Relaxed structures from a DFT study of the etch step (*Ge)2(*GeH)GeH + HF(g) → (*Ge)(*GeH)GeHF + *GeH (HF breaking the Ge-Ge back bond) on Ge(100)-(2×1), with one H on each dimer atom

They can include metastable forms, forms that only their symmetry keeps from distorting, and reference structures, such as a clean host or a free molecule. Many lattices were held, and may come from another functional. Learned potentials proposed many of the starting structures, and made any amorphous part.

A slab (1 F, 56 Ge and 25 H atoms), relaxed in r2SCAN+rVV10 with the first 32 atoms held:
82
Lattice="11.3135 0 0 0 11.3135 0 0 0 25" pbc="T T F"
H 3.677 0.849 6.007
H 9.331 0.846 6
H 4.808 1.98 6.007
H 10.467 1.982 6
H 0.846 3.674 6
H 6.505 3.677 6.007
H 1.982 4.811 6
H 7.637 4.808 6.007
H 3.674 6.503 6
H 9.334 6.505 6.007
H 4.811 7.639 6
H 10.465 7.637 6.007
H 0.849 9.334 6.007
H 6.503 9.331 6
H 1.98 10.465 6.007
H 7.639 10.467 6
Ge 2.828 0 6.937
Ge 8.485 0 6.937
Ge 0 2.828 6.937
Ge 5.657 2.828 6.937
Ge 2.828 5.657 6.937
Ge 8.485 5.657 6.937
Ge 0 8.485 6.937
Ge 5.657 8.485 6.937
Ge 1.414 1.414 8.352
Ge 7.071 1.414 8.352
Ge 4.243 4.243 8.352
Ge 9.899 4.243 8.352
Ge 1.414 7.071 8.352
Ge 7.071 7.071 8.352
Ge 4.243 9.899 8.352
Ge 9.899 9.899 8.352
Ge 11.296 0.018 9.763
Ge 8.516 2.799 9.76
Ge 2.804 2.853 9.763
Ge 0.023 5.634 9.764
Ge 5.638 5.676 9.763
Ge 2.855 8.459 9.763
Ge 8.463 8.508 9.763
Ge 5.678 11.291 9.762
Ge 4.243 1.415 11.09
Ge 7.083 4.241 11.086
Ge 9.904 7.075 11.095
Ge 1.418 9.894 11.095
Ge 9.905 1.41 11.264
Ge 1.417 4.246 11.266
Ge 4.244 7.067 11.264
Ge 7.071 9.9 11.263
Ge 5.67 2.825 12.449
Ge 8.489 5.658 12.459
Ge 0.012 8.478 12.469
Ge 2.833 11.311 12.461
Ge 11.312 2.832 12.726
Ge 2.827 5.661 12.734
Ge 5.658 8.483 12.727
Ge 8.491 11.309 12.727
Ge 1.487 1.328 14.017
Ge 7.002 1.499 14.018
Ge 4.346 4.169 13.995
Ge 9.822 4.331 14.024
Ge 7.157 6.991 14.018
Ge 1.339 7.149 14.045
Ge 9.986 9.813 14.021
Ge 4.16 9.974 14.027
Ge 3.38 2.292 15.237
Ge 5.145 0.522 15.281
Ge 7.959 3.364 15.283
Ge 6.193 5.13 15.281
Ge 10.785 6.186 15.299
Ge 9.017 7.952 15.283
Ge 2.304 9.011 15.304
Ge 0.533 10.779 15.293
F 2.672 5.427 16.645
H 5.504 0.167 16.742
H 3 2.712 16.699
H 8.335 2.979 16.733
H 2.812 4.506 16.697
H 5.799 5.501 16.721
H 8.626 8.34 16.728
H 0.146 11.175 16.737
H 11.135 5.806 16.753
H 2.687 8.643 16.753

A slab (1 F, 56 Ge and 25 H atoms), relaxed in r2SCAN+rVV10 with the first 32 atoms held:
82
Lattice="11.3135 0 0 0 11.3135 0 0 0 25" pbc="T T F"
H 3.677 0.849 6.007
H 9.331 0.846 6
H 4.808 1.98 6.007
H 10.467 1.982 6
H 0.846 3.674 6
H 6.505 3.677 6.007
H 1.982 4.811 6
H 7.637 4.808 6.007
H 3.674 6.503 6
H 9.334 6.505 6.007
H 4.811 7.639 6
H 10.465 7.637 6.007
H 0.849 9.334 6.007
H 6.503 9.331 6
H 1.98 10.465 6.007
H 7.639 10.467 6
Ge 2.828 0 6.937
Ge 8.485 0 6.937
Ge 0 2.828 6.937
Ge 5.657 2.828 6.937
Ge 2.828 5.657 6.937
Ge 8.485 5.657 6.937
Ge 0 8.485 6.937
Ge 5.657 8.485 6.937
Ge 1.414 1.414 8.352
Ge 7.071 1.414 8.352
Ge 4.243 4.243 8.352
Ge 9.899 4.243 8.352
Ge 1.414 7.071 8.352
Ge 7.071 7.071 8.352
Ge 4.243 9.899 8.352
Ge 9.899 9.899 8.352
Ge 11.294 0.02 9.763
Ge 8.512 2.801 9.761
Ge 2.803 2.854 9.763
Ge 0.02 5.638 9.761
Ge 5.635 5.678 9.762
Ge 2.852 8.463 9.763
Ge 8.457 8.512 9.762
Ge 5.676 11.295 9.761
Ge 4.239 1.415 11.093
Ge 7.074 4.239 11.086
Ge 9.9 7.078 11.089
Ge 1.419 9.902 11.096
Ge 9.901 1.41 11.265
Ge 1.409 4.246 11.262
Ge 4.246 7.074 11.263
Ge 7.064 9.905 11.263
Ge 8.491 5.654 12.448
Ge 5.658 2.828 12.457
Ge -0.001 8.49 12.46
Ge 2.834 11.312 12.469
Ge 8.483 0 12.728
Ge 0.002 2.827 12.728
Ge 2.823 5.666 12.722
Ge 5.651 8.494 12.731
Ge 1.497 1.335 14.025
Ge 6.984 1.495 14.024
Ge 4.311 4.157 14.007
Ge 9.823 4.33 14.016
Ge 7.163 6.999 13.994
Ge 1.335 7.163 14.024
Ge 9.977 9.818 14.024
Ge 4.164 9.983 14.041
Ge 6.193 5.124 15.232
Ge 5.131 0.53 15.301
Ge 3.363 2.299 15.288
Ge 7.962 3.36 15.276
Ge 10.786 6.192 15.281
Ge 9.011 7.952 15.285
Ge 2.297 9.02 15.298
Ge 0.526 10.786 15.286
H 5.514 0.161 16.75
H 2.98 2.697 16.733
H 8.322 3.005 16.737
H 5.815 5.532 16.69
H 11.164 5.803 16.73
H 8.619 8.323 16.732
H 2.656 8.637 16.749
H 0.139 11.171 16.733
H 5.667 7.334 16.762
F 5.543 8.258 16.761

A slab (1 F, 56 Ge and 25 H atoms), relaxed in r2SCAN+rVV10 with the first 32 atoms held:
82
Lattice="11.3135 0 0 0 11.3135 0 0 0 25" pbc="T T F"
H 3.677 0.849 6.007
H 9.331 0.846 6
H 4.808 1.98 6.007
H 10.467 1.982 6
H 0.846 3.674 6
H 6.505 3.677 6.007
H 1.982 4.811 6
H 7.637 4.808 6.007
H 3.674 6.503 6
H 9.334 6.505 6.007
H 4.811 7.639 6
H 10.465 7.637 6.007
H 0.849 9.334 6.007
H 6.503 9.331 6
H 1.98 10.465 6.007
H 7.639 10.467 6
Ge 2.828 0 6.937
Ge 8.485 0 6.937
Ge 0 2.828 6.937
Ge 5.657 2.828 6.937
Ge 2.828 5.657 6.937
Ge 8.485 5.657 6.937
Ge 0 8.485 6.937
Ge 5.657 8.485 6.937
Ge 1.414 1.414 8.352
Ge 7.071 1.414 8.352
Ge 4.243 4.243 8.352
Ge 9.899 4.243 8.352
Ge 1.414 7.071 8.352
Ge 7.071 7.071 8.352
Ge 4.243 9.899 8.352
Ge 9.899 9.899 8.352
Ge 11.292 0.021 9.762
Ge 8.509 2.803 9.761
Ge 2.804 2.853 9.763
Ge 0.02 5.638 9.763
Ge 5.636 5.677 9.762
Ge 2.854 8.459 9.762
Ge 8.459 8.512 9.763
Ge 5.678 11.293 9.764
Ge 4.242 1.419 11.096
Ge 7.073 4.24 11.091
Ge 9.895 7.073 11.092
Ge 1.414 9.895 11.091
Ge 9.9 1.412 11.263
Ge 1.413 4.245 11.264
Ge 4.245 7.067 11.264
Ge 7.069 9.903 11.266
Ge 5.658 2.832 12.467
Ge 8.485 5.655 12.458
Ge 11.309 8.487 12.461
Ge 2.829 11.309 12.457
Ge 8.483 0.005 12.733
Ge 11.306 2.834 12.726
Ge 2.828 5.656 12.73
Ge 5.657 8.482 12.725
Ge 1.477 1.321 14.014
Ge 6.992 1.504 14.033
Ge 4.33 4.169 14.028
Ge 9.806 4.318 14.027
Ge 7.147 6.98 14.014
Ge 1.328 7.152 14.021
Ge 9.971 9.814 14.025
Ge 4.158 9.973 14.017
Ge 3.362 2.279 15.247
Ge 5.133 0.512 15.281
Ge 7.949 3.363 15.311
Ge 6.187 5.131 15.3
Ge 10.779 6.183 15.282
Ge 9.005 7.947 15.282
Ge 2.295 9.013 15.284
Ge 0.522 10.776 15.289
H 5.484 0.136 16.737
H 2.99 2.656 16.722
H 5.804 5.551 16.727
H 11.163 5.804 16.731
H 8.623 8.328 16.731
H 2.678 8.634 16.734
H 0.148 11.167 16.737
H 8.344 2.985 16.754
H 4.54 2.831 17.595
F 5.436 2.939 17.829
